Relaxed structures: I41md NbP(001) on P3121 GeO2(10-11)

3 cells of NbP(001) on 1 of GeO2(10-11), with [1-10] along [1-210]; the film is strained by +4.5% and +0.1% in the plane and −1.9% along its normal. The learned potential PET-MAD placed the film on the substrate, for up to three pairs of terminations. DFT then relaxed up to 6 Å on each side of the interface, with the rest of the substrate held and the rest of the film rigid, and the same atoms of each slab alone.

The slab of P3121 GeO2(10-11) alone (18 Ge and 36 O atoms), relaxed in r2SCAN+rVV10:
54
Lattice="4.9275 0 0 -2.4637 7.081 0 0 0 33.6" pbc="T T F"
O 1.524 1.927 7.014
O -0.445 4.033 7.723
Ge 0.605 2.662 8.164
O 2.32 5.785 8.309
Ge -1.002 5.257 8.761
O -0.179 6.808 8.858
Ge 1.492 7.062 9.112
O -0.537 1.62 9.169
O 1.402 3.348 9.649
O -1.032 4.797 10.47
O 1.804 6.716 11.066
Ge 1.156 2.746 11.242
O 2.004 1.218 11.542
Ge 2.807 5.279 11.704
O -0.425 2.464 11.929
Ge 3.618 1 12.131
O 1.726 4.053 12.275
O -1.168 5.784 13.062
O 3.76 0.464 13.773
O 1.726 2.195 14.559
Ge -1.364 5.299 14.734
O -0.559 3.769 15.024
Ge 2.727 0.869 15.12
O 1.905 5.05 15.216
Ge 1.1 3.521 15.505
O -0.737 6.625 15.68
O 3.76 1.275 16.467
O 1.296 3.035 17.178
O -0.737 4.766 17.965
Ge 3.564 0.789 18.14
O 1.905 6.341 18.429
Ge 0.264 3.441 18.525
O 1.905 0.541 18.621
Ge -1.364 6.092 18.91
O 4.19 2.115 19.085
O 1.296 3.846 19.872
O -1.168 5.607 20.583
O 4.17 0.213 21.3
Ge 1.14 3.289 21.516
O 2.019 1.811 21.64
Ge 2.779 6.088 21.932
O -0.485 3.048 22.063
Ge 3.59 1.514 22.346
O 1.802 4.647 22.559
O -1.07 6.604 23.159
O 3.83 0.873 23.919
O 1.943 2.647 24.412
Ge 1.505 4.275 24.562
O -0.168 4.579 24.699
Ge -0.991 6.123 24.864
O 2.336 5.571 25.328
Ge 3.118 1.617 25.438
O 2.055 0.252 25.905
O -0.837 2.41 26.485

The strained slab of I41md NbP(001) alone (15 Nb and 15 P atoms), relaxed in r2SCAN+rVV10:
30
Lattice="4.9275 0 0 -2.4637 7.081 0 0 0 25.6" pbc="T T F"
Nb 2.315 0.488 6.734
Nb -0.15 2.848 6.735
Nb 2.314 5.208 6.734
P -0.149 0.488 7.504
P 2.314 2.848 7.504
P -0.149 5.209 7.503
Nb 1.083 1.668 9.407
Nb -1.381 4.029 9.407
Nb 1.083 6.389 9.407
P 3.547 1.668 10.333
P 1.083 4.029 10.333
P -1.381 6.389 10.333
Nb -0.149 0.488 12.215
Nb 2.314 2.849 12.215
Nb -0.149 5.209 12.215
P 2.317 0.488 13.123
P -0.147 2.848 13.123
P 2.317 5.208 13.123
Nb 3.551 1.666 14.992
Nb 1.088 4.027 14.992
Nb -1.376 6.387 14.992
P 1.089 1.667 15.929
P -1.374 4.027 15.929
P 1.09 6.388 15.929
Nb 2.322 0.486 17.853
Nb -0.141 2.847 17.853
Nb 2.322 5.207 17.853
P -0.142 0.485 18.695
P 2.321 2.845 18.695
P -0.142 5.206 18.695
